Relaxed structures from a DFT study of Ti on Al's site in Al7BN8 (Cm)

They can include metastable forms and reference structures, such as a clean host or a free molecule. Learned potentials proposed many of the starting structures, and made any amorphous part.

A periodic cell (Al41B6N48Ti, net moment 1 μB), relaxed in DD-RSH-CAM:
96
Lattice="9.7657 0 0.0055 4.8829 -9.1373 0.0027 -0.0177 0 -10.5579" pbc="T T T"
Al 4.863 -3.036 -10.552
Al 4.857 -9.12 -10.547
Al 4.979 -6.071 -10.533
N 12.865 -6.082 -10.529
N 8.011 -3.023 -10.532
Al 9.887 -3.029 -10.528
Al 5.039 -0.017 -10.547
Al 7.364 -4.507 -9.651
N 5.429 -7.612 -9.617
Ti 7.438 -7.618 -9.615
N 10.317 -7.579 -9.625
Al 12.235 -7.57 -9.635
Al 2.476 -4.596 -9.641
N 10.362 -4.579 -9.627
N 5.482 -4.532 -9.631
N 5.501 -1.551 -9.624
Al 2.489 -1.504 -9.648
Al 7.375 -1.546 -9.636
N 10.373 -1.48 -9.628
Al 4.951 -4.579 -7.85
Al 4.953 -1.51 -7.85
Al 4.929 -7.592 -7.835
Al 9.841 -7.625 -7.816
N 12.775 -7.482 -7.784
N 3.028 -4.7 -7.794
Al 9.83 -4.552 -7.85
N 7.908 -4.435 -7.791
N 7.922 -1.646 -7.794
Al 9.842 -1.527 -7.845
N 3.033 -1.396 -7.794
N 7.929 -7.781 -7.661
N 5.698 -9.129 -6.996
N 5.537 -6.086 -6.98
N 10.58 -6.081 -6.999
B 12.211 -6.081 -6.984
Al 2.494 -3.043 -6.979
N 5.702 -3.044 -7.009
B 7.334 -3.049 -6.995
N 10.421 -3.044 -6.989
N 5.543 -0.005 -6.979
Al 7.377 -0.004 -6.968
B 7.34 -9.124 -6.948
Al 7.375 -6.086 -6.946
N 12.739 -6.088 -5.393
N 7.858 -3.042 -5.401
N 2.971 -0.012 -5.362
Al 4.871 -6.086 -5.266
N 3.131 -3.047 -5.257
Al 5.008 -3.041 -5.254
Al 9.757 -3.041 -5.274
Al 4.872 -0.002 -5.266
Al 5.009 -9.134 -5.243
N 12.898 -9.131 -5.244
N 8.011 -6.08 -5.232
Al 9.889 -6.083 -5.242
N 10.373 -7.635 -4.352
Al 12.255 -7.643 -4.359
N 5.488 -4.585 -4.353
Al 7.368 -4.588 -4.363
Al 2.491 -4.531 -4.365
N 10.378 -4.535 -4.353
Al 2.485 -1.568 -4.361
N 5.496 -1.497 -4.351
Al 7.375 -1.483 -4.364
N 5.492 -7.583 -4.349
Al 7.374 -7.575 -4.35
N 10.369 -1.548 -4.345
Al 4.963 -7.616 -2.57
Al 9.838 -7.594 -2.573
Al 9.838 -4.568 -2.578
Al 4.954 -4.542 -2.575
Al 4.955 -1.531 -2.576
Al 9.841 -1.501 -2.567
N 12.808 -7.736 -2.513
N 7.92 -7.48 -2.512
N 7.918 -4.663 -2.536
N 3.038 -4.435 -2.519
N 3.035 -1.665 -2.528
N 7.924 -1.378 -2.515
N 5.549 -9.127 -1.702
N 10.604 -9.129 -1.743
B 12.226 -9.129 -1.726
N 5.7 -6.072 -1.733
N 10.429 -6.08 -1.718
Al 12.266 -6.084 -1.701
B 7.342 -6.045 -1.728
B 2.456 -3.043 -1.721
N 5.547 -3.035 -1.707
Al 7.386 -3.026 -1.697
N 10.592 -3.038 -1.726
Al 2.507 -0.011 -1.714
N 7.874 -6.005 -0.209
N 12.736 -9.125 -0.111
N 2.982 -3.057 -0.121
Al 9.767 -6.06 -0.009
N 3.201 -0.074 -0.022

A periodic cell (Al41B6N48Ti, charge -1), relaxed in DD-RSH-CAM:
96
Lattice="9.7657 0 0.0055 4.8829 -9.1373 0.0027 -0.0177 0 -10.5579" pbc="T T T"
Al 4.873 -9.123 -10.545
N 8.047 -9.132 -10.539
Al 5.008 -6.062 -10.548
Al 9.708 -6.067 -10.533
N 12.887 -6.086 -10.522
N 8.003 -3.068 -10.509
Al 4.882 -3.045 -10.544
Al 9.876 -3.037 -10.52
Al 5.027 -0.005 -10.536
N 5.49 -7.609 -9.616
N 10.344 -7.59 -9.628
Al 12.238 -7.573 -9.627
Al 2.482 -4.595 -9.633
Al 7.418 -4.631 -9.585
N 10.369 -4.575 -9.625
N 5.498 -4.539 -9.629
Al 7.373 -1.57 -9.626
Al 2.495 -1.48 -9.637
N 5.493 -1.545 -9.625
N 10.374 -1.482 -9.625
Ti 7.438 -7.498 -9.54
Al 9.787 -4.561 -7.852
Al 4.954 -7.599 -7.821
Al 9.786 -7.599 -7.836
N 12.797 -7.474 -7.782
N 3.038 -4.705 -7.789
Al 4.972 -4.568 -7.85
N 7.914 -1.597 -7.789
Al 4.944 -1.499 -7.845
Al 9.827 -1.538 -7.84
N 3.029 -1.442 -7.79
N 7.889 -4.279 -7.716
N 7.889 -7.908 -7.624
Al 7.427 -6.08 -7.111
N 10.415 -9.12 -6.982
Al 12.251 -9.115 -6.964
N 5.558 -6.082 -6.996
N 10.592 -6.08 -7.001
B 12.217 -6.082 -6.991
Al 2.489 -3.067 -6.972
N 10.418 -3.052 -6.982
N 5.688 -3.015 -6.997
B 7.34 -3.003 -6.979
B 2.447 -0.052 -6.952
N 0.798 -0.024 -6.99
N 12.751 -6.087 -5.391
N 7.856 -3.003 -5.373
N 2.968 -0.048 -5.353
Al 9.748 -9.134 -5.267
Al 4.89 -6.083 -5.287
N 8.009 -6.08 -5.312
Al 9.88 -6.084 -5.257
Al 5 -3.03 -5.252
Al 9.751 -3.041 -5.268
N 12.886 -9.127 -5.234
N 3.121 -3.051 -5.242
Al 0.115 -0.007 -5.244
N 5.491 -7.588 -4.367
Al 7.376 -7.578 -4.414
N 10.375 -7.629 -4.353
Al 12.254 -7.635 -4.357
N 5.488 -4.581 -4.367
Al 7.372 -4.588 -4.416
Al 2.49 -4.539 -4.361
N 10.379 -4.542 -4.351
Al 2.482 -1.572 -4.338
N 10.366 -1.55 -4.33
N 5.488 -1.489 -4.339
Al 7.369 -1.476 -4.34
Al 4.96 -7.618 -2.588
Al 9.835 -7.59 -2.575
N 7.918 -7.493 -2.576
N 7.915 -4.667 -2.589
Al 9.832 -4.578 -2.576
Al 4.955 -4.544 -2.589
Al 4.955 -1.53 -2.563
Al 9.839 -1.504 -2.554
N 12.806 -7.736 -2.51
N 3.037 -4.435 -2.513
N 3.034 -1.656 -2.499
N 7.921 -1.384 -2.492
N 5.687 -6.08 -1.768
B 7.342 -6.067 -1.794
N 5.551 -9.122 -1.703
Al 7.395 -9.116 -1.7
N 10.601 -9.128 -1.732
B 12.229 -9.135 -1.709
N 10.426 -6.084 -1.7
Al 12.264 -6.086 -1.688
Al 7.389 -3.061 -1.683
B 2.458 -3.039 -1.705
N 5.547 -3.042 -1.708
N 10.59 -3.041 -1.719
N 7.851 -6.023 -0.335
N 12.753 -9.131 -0.105
N 2.991 -3.044 -0.115

A periodic cell (Al41B6N48Ti, charge -2, net moment 1 μB), relaxed in DD-RSH-CAM:
96
Lattice="9.7657 0 0.0055 4.8829 -9.1373 0.0027 -0.0177 0 -10.5579" pbc="T T T"
Al 4.882 -9.131 -10.547
Al 5.02 -6.101 -10.531
Al 9.727 -6.062 -10.54
N 12.884 -6.099 -10.531
Al 4.885 -3.062 -10.546
N 8.002 -3.09 -10.507
Al 9.874 -3.052 -10.525
Al 5.004 -0.027 -10.544
Al 2.487 -1.493 -9.656
N 5.441 -7.645 -9.633
N 10.339 -7.609 -9.638
Al 12.249 -7.591 -9.635
Al 7.422 -4.673 -9.557
Al 2.496 -4.607 -9.639
N 5.495 -4.552 -9.634
N 10.393 -4.575 -9.633
N 5.498 -1.56 -9.627
Al 7.376 -1.585 -9.631
N 10.368 -1.505 -9.633
Ti 7.555 -7.466 -9.519
Al 4.975 -7.601 -7.856
Al 4.987 -4.575 -7.852
Al 9.751 -4.594 -7.872
Al 4.937 -1.498 -7.852
Al 9.789 -7.588 -7.832
N 12.799 -7.473 -7.781
N 3.052 -4.715 -7.793
N 7.916 -1.577 -7.79
N 3.027 -1.465 -7.8
Al 9.831 -1.547 -7.848
N 7.868 -4.217 -7.69
N 7.912 -7.943 -7.602
Al 7.441 -6.07 -7.162
N 10.42 -9.123 -6.983
Al 12.255 -9.105 -6.966
N 5.563 -6.089 -6.997
N 10.618 -6.084 -6.998
B 12.227 -6.091 -7.001
Al 2.485 -3.085 -6.985
N 10.412 -3.073 -6.996
N 5.678 -3.004 -6.994
B 7.335 -2.972 -6.975
B 2.454 -0.059 -6.954
N 0.802 -0.034 -6.992
N 12.763 -6.095 -5.384
N 7.857 -2.991 -5.362
Al 4.9 -6.093 -5.295
N 8.015 -6.083 -5.331
Al 9.885 -6.09 -5.268
N 3.119 -3.063 -5.25
Al 9.751 -3.05 -5.282
Al 4.997 -3.034 -5.256
N 2.972 -0.067 -5.346
Al 0.12 -0.013 -5.252
Al 4.866 -0.004 -5.275
N 12.889 -9.13 -5.232
N 5.499 -7.596 -4.372
Al 7.384 -7.585 -4.43
N 10.381 -7.635 -4.359
Al 12.261 -7.639 -4.356
Al 2.496 -4.551 -4.367
N 5.492 -4.586 -4.373
Al 7.376 -4.591 -4.434
N 10.384 -4.548 -4.36
Al 2.48 -1.587 -4.343
N 10.364 -1.561 -4.339
N 5.487 -1.495 -4.34
Al 7.369 -1.478 -4.336
Al 4.97 -7.627 -2.59
Al 9.836 -7.602 -2.58
N 7.925 -7.511 -2.596
N 7.92 -4.67 -2.61
Al 4.962 -4.559 -2.591
Al 9.835 -4.589 -2.586
Al 4.952 -1.542 -2.565
Al 9.838 -1.519 -2.561
N 12.813 -7.747 -2.514
N 3.043 -4.449 -2.523
N 3.033 -1.682 -2.517
N 7.921 -1.398 -2.493
N 5.695 -6.088 -1.768
B 7.357 -6.068 -1.795
Al 7.39 -9.136 -1.709
N 10.438 -6.093 -1.717
Al 12.273 -6.097 -1.694
B 2.466 -3.053 -1.71
N 5.551 -3.053 -1.714
Al 7.393 -3.078 -1.682
N 10.591 -3.055 -1.727
N 0.665 -0.002 -1.722
N 5.719 -0.004 -1.741
B 7.347 -0.017 -1.706
N 7.89 -6.018 -0.373
N 2.997 -3.066 -0.129
N 7.866 -0.015 -0.122
N 3.171 -0.067 -0.028

A periodic cell (Al41B6N48Ti, charge -3), relaxed in DD-RSH-CAM:
96
Lattice="9.7657 0 0.0055 4.8829 -9.1373 0.0027 -0.0177 0 -10.5579" pbc="T T T"
N 8.024 -9.124 -10.53
N 7.983 -3.088 -10.5
Al 9.855 -3.031 -10.53
Al 5.005 -0.024 -10.543
N 10.339 -7.6 -9.658
Al 12.24 -7.584 -9.708
Al 2.483 -4.597 -9.714
N 10.364 -4.577 -9.655
N 5.487 -7.61 -9.631
Ti 7.423 -7.485 -9.551
Al 7.42 -4.658 -9.583
N 5.5 -4.554 -9.641
N 5.48 -1.558 -9.618
Al 7.362 -1.591 -9.608
Al 2.483 -1.472 -9.618
N 10.361 -1.482 -9.619
Al 9.786 -7.609 -7.863
N 12.792 -7.501 -7.877
N 3.033 -4.691 -7.883
Al 4.963 -4.583 -7.864
Al 9.787 -4.564 -7.877
Al 4.942 -7.596 -7.834
N 7.91 -1.603 -7.771
Al 4.939 -1.508 -7.839
Al 9.821 -1.541 -7.835
N 3.024 -1.448 -7.772
N 7.892 -4.278 -7.716
N 7.891 -7.917 -7.636
Al 7.42 -6.086 -7.115
N 10.564 -6.086 -7.06
B 12.223 -6.086 -7.086
N 10.417 -9.122 -6.994
Al 12.257 -9.089 -6.96
N 5.55 -6.089 -6.991
Al 2.496 -3.104 -6.967
N 10.421 -3.061 -6.993
N 5.684 -3.025 -7.001
B 7.35 -3.004 -6.971
N 0.795 -0.026 -6.995
B 2.458 -0.062 -6.949
N 12.72 -6.093 -5.635
N 7.869 -2.998 -5.378
N 2.981 -0.064 -5.361
Al 9.77 -9.13 -5.266
Al 4.828 -6.09 -5.256
N 8.023 -6.087 -5.324
Al 9.911 -6.091 -5.279
Al 9.772 -3.058 -5.267
Al 4.992 -3.043 -5.252
N 12.882 -9.083 -5.221
N 3.117 -3.107 -5.227
Al 0.107 -0.007 -5.245
N 5.512 -7.607 -4.382
Al 7.386 -7.586 -4.417
N 10.394 -7.629 -4.368
N 5.51 -4.575 -4.383
Al 7.382 -4.595 -4.418
N 10.398 -4.555 -4.365
Al 12.321 -7.49 -4.284
Al 2.557 -4.697 -4.287
Al 2.487 -1.603 -4.338
N 10.367 -1.555 -4.338
N 5.488 -1.497 -4.347
Al 7.374 -1.456 -4.339
Al 4.869 -7.577 -2.619
Al 9.874 -7.607 -2.589
N 7.943 -7.489 -2.583
N 7.937 -4.689 -2.594
Al 4.866 -4.599 -2.62
Al 9.871 -4.576 -2.589
Al 4.938 -1.557 -2.567
Al 9.822 -1.493 -2.558
N 3.024 -1.588 -2.502
N 7.912 -1.466 -2.494
N 12.753 -7.965 -2.413
N 2.984 -4.22 -2.414
Al 12.337 -6.092 -1.91
N 5.722 -6.088 -1.769
B 7.362 -6.073 -1.807
N 5.535 -9.098 -1.718
Al 7.379 -9.081 -1.71
N 10.46 -6.091 -1.733
N 5.532 -3.08 -1.722
Al 7.374 -3.11 -1.691
B 2.458 -2.975 -1.692
N 10.559 -3.005 -1.71
B 7.343 -0.077 -1.7
N 5.687 -0.043 -1.725
N 7.879 -6.031 -0.345
N 12.901 -6.092 -0.062
N 2.985 -2.995 -0.084
N 7.862 -0.055 -0.078
Al 14.643 -9.129 0.002
Al 5.012 -6.066 -0.024
Al 9.758 -6.074 -0.024
Al 4.891 -3.056 0.001

A periodic cell (Al41B6N48Ti, charge -4, net moment 1 μB), relaxed in DD-RSH-CAM:
96
Lattice="9.7657 0 0.0055 4.8829 -9.1373 0.0027 -0.0177 0 -10.5579" pbc="T T T"
Al 4.869 -9.118 -10.545
Al 5.006 -6.091 -10.547
Al 4.874 -3.057 -10.541
N 7.98 -3.093 -10.481
Al 9.851 -3.031 -10.517
Al 4.979 -0.03 -10.534
Al 12.247 -7.585 -9.697
Al 2.495 -4.594 -9.7
N 5.442 -7.628 -9.633
N 10.327 -7.602 -9.649
N 10.384 -4.563 -9.644
N 5.493 -4.55 -9.63
N 5.482 -1.557 -9.603
Al 7.363 -1.589 -9.594
Al 2.473 -1.47 -9.619
N 10.352 -1.49 -9.61
Ti 7.549 -7.438 -9.516
Al 7.421 -4.68 -9.538
Al 4.962 -7.583 -7.857
N 12.79 -7.485 -7.859
N 3.044 -4.683 -7.868
Al 9.749 -4.578 -7.878
Al 9.789 -7.586 -7.838
Al 4.974 -4.573 -7.85
N 7.91 -1.566 -7.753
N 3.02 -1.452 -7.763
Al 4.931 -1.492 -7.828
Al 9.823 -1.533 -7.825
N 7.868 -4.2 -7.672
N 7.913 -7.936 -7.597
Al 7.43 -6.059 -7.148
B 12.23 -6.077 -7.069
N 10.422 -9.112 -6.975
N 5.553 -6.08 -6.977
N 10.586 -6.073 -7.039
Al 2.49 -3.104 -6.961
N 10.414 -3.064 -6.988
N 5.671 -2.998 -6.979
N 0.796 -0.02 -6.981
Al 12.26 -9.064 -6.944
B 7.344 -2.957 -6.946
B 2.463 -0.054 -6.935
N 12.729 -6.084 -5.618
Al 9.768 -9.121 -5.252
Al 4.837 -6.084 -5.254
N 8.025 -6.073 -5.325
Al 9.911 -6.08 -5.271
Al 9.768 -3.05 -5.262
N 7.866 -2.969 -5.35
N 2.982 -0.067 -5.337
Al 4.991 -9.134 -5.234
N 12.881 -9.068 -5.2
N 3.111 -3.102 -5.217
Al 4.985 -3.032 -5.238
N 5.514 -7.598 -4.37
Al 7.39 -7.577 -4.416
N 10.396 -7.619 -4.355
N 5.508 -4.566 -4.371
Al 7.382 -4.581 -4.419
N 10.4 -4.545 -4.356
Al 12.325 -7.476 -4.263
Al 2.558 -4.692 -4.275
Al 2.483 -1.6 -4.326
N 5.486 -1.488 -4.33
N 10.363 -1.549 -4.33
Al 7.372 -1.44 -4.316
Al 4.875 -7.575 -2.602
Al 9.87 -7.602 -2.575
N 7.944 -7.488 -2.584
N 7.939 -4.674 -2.6
Al 4.872 -4.596 -2.602
Al 9.868 -4.57 -2.581
Al 4.933 -1.551 -2.551
N 3.022 -1.593 -2.502
N 7.91 -1.464 -2.477
Al 9.818 -1.492 -2.548
N 12.755 -7.965 -2.395
N 2.988 -4.216 -2.406
Al 12.341 -6.088 -1.897
N 5.726 -6.082 -1.755
B 7.371 -6.064 -1.794
N 5.53 -9.102 -1.718
Al 7.372 -9.085 -1.699
N 10.467 -6.084 -1.731
N 5.534 -3.074 -1.71
Al 7.377 -3.111 -1.673
B 2.465 -2.976 -1.681
N 10.557 -3.004 -1.701
B 7.343 -0.072 -1.677
N 5.685 -0.039 -1.713
N 7.913 -6.011 -0.367
N 12.895 -6.089 -0.056
N 2.989 -3.001 -0.078
N 7.857 -0.06 -0.072
Al 9.772 -6.053 -0.014
N 3.145 -0.046 -0.002

A periodic cell (Al41B6N48Ti, charge -1, net moment 2 μB), relaxed in DD-RSH-CAM:
96
Lattice="9.7657 0 0.0055 4.8829 -9.1373 0.0027 -0.0177 0 -10.5579" pbc="T T T"
Al 4.87 -9.12 -10.543
Al 4.994 -6.089 -10.524
N 12.863 -6.086 -10.529
N 7.995 -3.053 -10.515
Al 4.866 -3.042 -10.546
Al 9.869 -3.037 -10.523
Al 5.001 -0.018 -10.543
N 5.427 -7.63 -9.626
N 10.309 -7.582 -9.625
Al 12.237 -7.579 -9.635
Al 2.481 -4.596 -9.639
Al 7.375 -4.59 -9.61
N 10.367 -4.578 -9.623
N 5.475 -4.536 -9.631
Al 7.372 -1.559 -9.632
Al 2.482 -1.485 -9.65
N 5.495 -1.548 -9.623
N 10.365 -1.492 -9.628
Ti 7.524 -7.489 -9.539
Al 4.947 -7.591 -7.854
Al 4.957 -4.578 -7.851
Al 9.84 -7.626 -7.806
N 12.775 -7.476 -7.78
N 3.029 -4.702 -7.79
Al 9.81 -4.546 -7.848
N 7.922 -1.616 -7.79
Al 4.948 -1.509 -7.849
Al 9.84 -1.523 -7.845
N 3.034 -1.42 -7.791
N 7.905 -4.332 -7.739
N 7.952 -7.851 -7.605
Al 12.265 -9.13 -6.962
N 5.535 -6.085 -6.983
Al 7.387 -6.082 -7.047
N 10.584 -6.077 -7
B 12.211 -6.081 -6.989
Al 2.494 -3.051 -6.978
N 5.695 -3.032 -7.003
B 7.344 -3.023 -6.986
N 10.423 -3.04 -6.984
N 0.815 0 -6.993
N 5.55 -0.009 -6.972
B 2.467 -0.013 -6.942
N 12.743 -6.088 -5.389
N 7.857 -3.015 -5.384
Al 4.879 -6.086 -5.275
N 8.002 -6.074 -5.278
Al 9.875 -6.082 -5.252
N 3.125 -3.05 -5.251
Al 5.003 -3.035 -5.253
Al 9.752 -3.038 -5.273
N 2.971 -0.037 -5.345
Al 4.867 -0.004 -5.263
Al 5.008 -9.136 -5.243
N 12.896 -9.128 -5.235
N 5.492 -7.584 -4.356
Al 7.375 -7.574 -4.384
N 10.373 -7.632 -4.358
Al 12.254 -7.638 -4.356
N 5.485 -4.582 -4.359
Al 7.366 -4.584 -4.396
Al 2.491 -4.537 -4.365
N 10.378 -4.536 -4.359
Al 2.48 -1.574 -4.346
N 5.492 -1.496 -4.341
Al 7.372 -1.479 -4.348
N 10.365 -1.549 -4.338
Al 4.965 -7.617 -2.575
Al 9.833 -7.596 -2.578
N 7.92 -7.487 -2.551
N 7.917 -4.658 -2.577
Al 9.833 -4.57 -2.586
Al 4.957 -4.546 -2.578
Al 4.948 -1.532 -2.566
Al 9.835 -1.504 -2.56
N 12.808 -7.737 -2.513
N 3.039 -4.437 -2.52
N 3.029 -1.667 -2.519
N 7.918 -1.385 -2.501
B 7.355 -6.048 -1.762
N 5.543 -9.13 -1.71
Al 7.384 -9.134 -1.7
N 10.596 -9.129 -1.736
N 5.699 -6.075 -1.744
N 10.439 -6.082 -1.731
Al 12.272 -6.086 -1.701
B 2.456 -3.041 -1.711
N 5.544 -3.039 -1.706
Al 7.384 -3.048 -1.687
N 10.586 -3.043 -1.723
B 7.34 0 -1.713
N 7.903 -5.989 -0.303
N 12.736 -9.135 -0.116
N 2.981 -3.057 -0.121
Al 9.771 -6.051 -0.018
N 3.168 -0.062 -0.02

A periodic cell (Al41B6N48Ti, charge -3, net moment 2 μB), relaxed in DD-RSH-CAM:
96
Lattice="9.7657 0 0.0055 4.8829 -9.1373 0.0027 -0.0177 0 -10.5579" pbc="T T T"
Al 4.977 -0.038 -10.551
N 7.976 -3.07 -10.51
Al 9.85 -3.03 -10.532
N 10.305 -7.595 -9.656
Al 12.241 -7.589 -9.714
Al 2.486 -4.598 -9.716
N 10.366 -4.578 -9.653
N 5.431 -7.63 -9.64
Ti 7.523 -7.477 -9.551
N 5.477 -4.551 -9.643
Al 7.374 -4.608 -9.614
N 5.481 -1.562 -9.619
Al 7.359 -1.579 -9.616
Al 2.47 -1.477 -9.632
N 10.351 -1.491 -9.623
Al 4.939 -7.59 -7.868
N 12.771 -7.502 -7.872
N 3.026 -4.69 -7.88
Al 4.949 -4.594 -7.863
Al 9.809 -4.552 -7.876
Al 9.838 -7.634 -7.833
N 7.916 -1.624 -7.774
Al 4.942 -1.518 -7.844
Al 9.833 -1.528 -7.841
N 3.029 -1.425 -7.775
N 7.904 -4.335 -7.743
N 7.95 -7.861 -7.617
N 10.557 -6.083 -7.058
B 12.217 -6.087 -7.079
Al 12.271 -9.105 -6.959
N 5.528 -6.092 -6.974
Al 7.38 -6.09 -7.043
Al 2.5 -3.089 -6.973
N 10.425 -3.052 -6.996
N 5.691 -3.041 -7.007
B 7.352 -3.023 -6.981
N 0.811 -0.006 -7
N 5.552 -0.011 -6.985
B 2.475 -0.026 -6.94
N 12.709 -6.094 -5.626
N 7.869 -3.012 -5.392
N 2.984 -0.053 -5.355
N 8.018 -6.082 -5.287
Al 9.908 -6.089 -5.273
Al 9.773 -3.056 -5.272
Al 4.996 -3.048 -5.254
Al 4.889 0 -5.263
N 12.891 -9.087 -5.224
Al 4.814 -6.093 -5.238
N 3.122 -3.103 -5.238
Al 0.118 0 -5.249
N 5.516 -7.607 -4.372
Al 7.387 -7.583 -4.385
N 10.392 -7.633 -4.371
N 5.509 -4.575 -4.376
Al 7.377 -4.591 -4.398
N 10.399 -4.55 -4.371
Al 12.32 -7.501 -4.285
Al 2.557 -4.686 -4.292
Al 2.486 -1.603 -4.346
N 10.365 -1.556 -4.347
N 5.493 -1.503 -4.35
Al 7.377 -1.461 -4.348
Al 4.87 -7.572 -2.61
Al 9.873 -7.612 -2.589
N 7.946 -7.481 -2.555
N 7.941 -4.679 -2.583
Al 4.865 -4.607 -2.611
Al 9.871 -4.568 -2.596
Al 4.931 -1.559 -2.571
Al 9.817 -1.491 -2.565
N 3.019 -1.595 -2.522
N 7.908 -1.466 -2.506
N 12.748 -7.965 -2.417
N 2.981 -4.221 -2.422
Al 12.346 -6.091 -1.916
B 7.373 -6.056 -1.776
N 10.473 -6.088 -1.76
N 5.525 -9.103 -1.727
Al 7.366 -9.097 -1.709
N 5.738 -6.083 -1.745
N 5.527 -3.079 -1.722
Al 7.368 -3.097 -1.697
B 2.453 -2.978 -1.699
N 10.554 -3.005 -1.714
B 7.334 -0.074 -1.703
N 5.681 -0.045 -1.728
N 7.931 -5.993 -0.31
Al 9.802 -6.058 -0.058
N 12.881 -6.092 -0.067
N 2.976 -3.007 -0.089
N 7.847 -0.056 -0.089
Al 4.877 -9.121 -0.002
Al 5.003 -6.096 0
Al 4.874 -3.054 -0.003
N 3.142 -0.054 -0.012
